Relaxed surfaces of ZnTa2O6 (P42/mnm)

Miller indices refer to the conventional cell with roughly a = 4.7 Å, c = 9.2 Å. A slab's termination, or an adsorbate's site, needn't be the most stable one. Unless it was free, the lattice is the bulk crystal's, which may come from another functional.

A (110) slab (48 O, 16 Ta and 8 Zn atoms), relaxed in r2SCAN:
72
Lattice="6.7025 0 0 0 9.1881 0 0 0 27.6923" pbc="T T F"
O 0 2.918 7.302
O 0 6.27 7.302
O 0 0 7.379
Zn 0 4.594 8.128
Ta 0 1.554 8.502
Ta 0 7.634 8.502
O 2.057 1.651 8.628
O 4.646 1.651 8.628
O 2.057 7.537 8.628
O 4.646 7.537 8.628
O 2.124 4.594 8.659
O 4.579 4.594 8.659
Zn 3.351 0 9.041
Ta 3.351 3.043 9.021
Ta 3.351 6.145 9.021
O 0 0 9.916
O 0 2.871 10.102
O 0 6.317 10.102
O 3.351 2.991 10.849
O 3.351 6.197 10.849
O 3.351 0 11.009
Zn 0 0 11.848
Ta 0 3.047 11.958
Ta 0 6.141 11.958
O 1.268 4.594 12.09
O 5.435 4.594 12.09
O 1.389 1.636 12.159
O 5.314 1.636 12.159
O 1.389 7.552 12.159
O 5.314 7.552 12.159
Ta 3.351 1.529 12.351
Zn 3.351 4.594 12.427
Ta 3.351 7.659 12.351
O 3.351 0 13.558
O 3.351 2.975 13.603
O 3.351 6.213 13.603
O 0 0 14.135
O 0 2.975 14.089
O 0 6.213 14.089
Ta 0 1.529 15.341
Zn 0 4.594 15.266
Ta 0 7.659 15.341
O 1.962 1.636 15.533
O 4.74 1.636 15.533
O 1.962 7.552 15.533
O 4.74 7.552 15.533
O 2.083 4.594 15.602
O 4.619 4.594 15.602
Ta 3.351 3.047 15.735
Ta 3.351 6.141 15.735
Zn 3.351 0 15.845
O 0 0 16.683
O 0 2.991 16.844
O 0 6.197 16.844
O 3.351 2.871 17.59
O 3.351 6.317 17.59
O 3.351 0 17.776
Zn 0 0 18.652
Ta 0 3.043 18.671
Ta 0 6.145 18.671
O 1.227 4.594 19.034
O 5.475 4.594 19.034
O 1.295 1.651 19.064
O 5.408 1.651 19.064
O 1.295 7.537 19.064
O 5.408 7.537 19.064
Ta 3.351 1.554 19.19
Ta 3.351 7.634 19.19
Zn 3.351 4.594 19.564
O 3.351 0 20.313
O 3.351 2.918 20.391
O 3.351 6.27 20.391

A (100) slab (36 O, 12 Ta and 6 Zn atoms), relaxed in r2SCAN:
54
Lattice="4.7394 0 0 0 9.1881 0 0 0 28.6849" pbc="T T F"
O 0.692 1.737 7.361
O 0.692 7.451 7.361
O 0.653 4.594 7.482
Zn 0.865 0 7.905
Ta 0.089 3.055 8.509
Ta 0.089 6.133 8.509
O 3.485 1.818 9.231
O 3.619 4.594 9.188
O 3.485 7.37 9.231
O 1.484 0 9.866
O 1.271 3 9.933
O 1.271 6.188 9.933
Ta 2.428 1.531 10.769
Zn 2.475 4.594 10.807
Ta 2.428 7.657 10.769
O 3.345 0 11.615
O 3.383 2.951 11.743
O 3.383 6.238 11.743
O 1.007 1.616 12.196
O 1.007 7.572 12.196
O 0.96 4.594 12.277
Zn 0.071 0 13.172
Ta 0.061 3.046 13.153
Ta 0.061 6.142 13.153
O 3.875 4.594 14.027
O 3.801 1.624 14.113
O 3.801 7.565 14.113
O 1.431 2.97 14.571
O 1.431 6.218 14.571
O 1.505 0 14.658
Ta 2.43 1.548 15.532
Zn 2.44 4.594 15.513
Ta 2.43 7.64 15.532
O 3.329 0 16.408
O 3.377 2.978 16.489
O 3.377 6.21 16.489
O 1.014 1.644 16.942
O 1.014 7.545 16.942
O 0.975 4.594 17.07
Zn 0.106 0 17.878
Ta 0.058 3.063 17.915
Ta 0.058 6.126 17.915
O 3.641 1.594 18.752
O 3.854 4.594 18.819
O 3.641 7.594 18.752
O 1.249 0 19.497
O 1.116 2.776 19.454
O 1.116 6.412 19.454
Ta 2.458 1.539 20.176
Ta 2.458 7.649 20.176
Zn 3.234 4.594 20.78
O 3.022 0 21.203
O 3.062 2.857 21.323
O 3.062 6.331 21.323

A (103) slab (48 O, 16 Ta and 8 Zn atoms), relaxed in r2SCAN:
72
Lattice="4.7394 0 0 0 16.9286 0 0 0 24.2972" pbc="T T F"
O 2.936 7.051 6.89
O 4.174 15.516 6.89
O 4.591 1.971 7.138
O 2.518 10.435 7.138
Zn 0.044 0.229 7.519
O 3.338 4.342 7.511
Zn 2.325 8.693 7.519
O 3.772 12.806 7.511
Ta 2.599 5.867 8.242
Ta 4.51 14.331 8.242
Ta 0.036 3.309 8.385
O 0.894 5.071 8.37
Ta 2.334 11.773 8.385
O 1.476 13.535 8.37
O 1.55 7.69 9.057
O 0.82 16.155 9.057
O 1.572 2.472 9.175
O 0.798 10.937 9.175
O 3.361 6.147 10.021
O 3.748 14.611 10.021
O 3.888 3.339 10.061
O 3.221 11.803 10.061
O 3.473 0.608 10.2
O 3.636 9.072 10.2
Ta 2.435 2.052 10.839
Ta 2.305 7.723 10.79
Ta 4.674 10.516 10.839
Ta 0.064 16.187 10.79
Zn 4.711 4.907 11.075
Zn 2.399 13.371 11.075
O 1.038 0.871 11.486
O 1.331 9.335 11.486
O 1.475 3.727 11.672
O 0.981 6.641 11.707
O 0.895 12.191 11.672
O 1.389 15.105 11.707
O 3.264 2.267 12.625
O 3.351 7.817 12.59
O 3.845 10.731 12.625
O 3.758 16.281 12.59
O 3.701 5.122 12.811
O 3.408 13.587 12.811
Zn 0.029 1.086 13.222
Zn 2.341 9.55 13.222
Ta 2.305 3.941 13.458
Ta 4.675 6.735 13.507
Ta 0.065 12.406 13.458
Ta 2.434 15.199 13.507
O 1.267 5.385 14.097
O 1.103 13.849 14.097
O 0.852 2.654 14.237
O 1.518 11.119 14.237
O 0.991 8.311 14.276
O 1.378 16.775 14.276
O 3.168 3.521 15.122
O 3.941 11.985 15.122
O 3.92 6.767 15.24
O 3.189 15.232 15.24
O 3.846 0.922 15.927
Ta 4.703 2.684 15.912
O 3.263 9.387 15.927
Ta 2.406 11.148 15.912
Ta 2.14 0.127 16.055
Ta 0.23 8.591 16.055
O 1.402 1.651 16.786
Zn 4.695 5.764 16.778
O 0.968 10.116 16.786
Zn 2.414 14.229 16.778
O 0.148 4.022 17.16
O 2.222 12.486 17.16
O 0.566 7.406 17.408
O 1.804 15.871 17.408
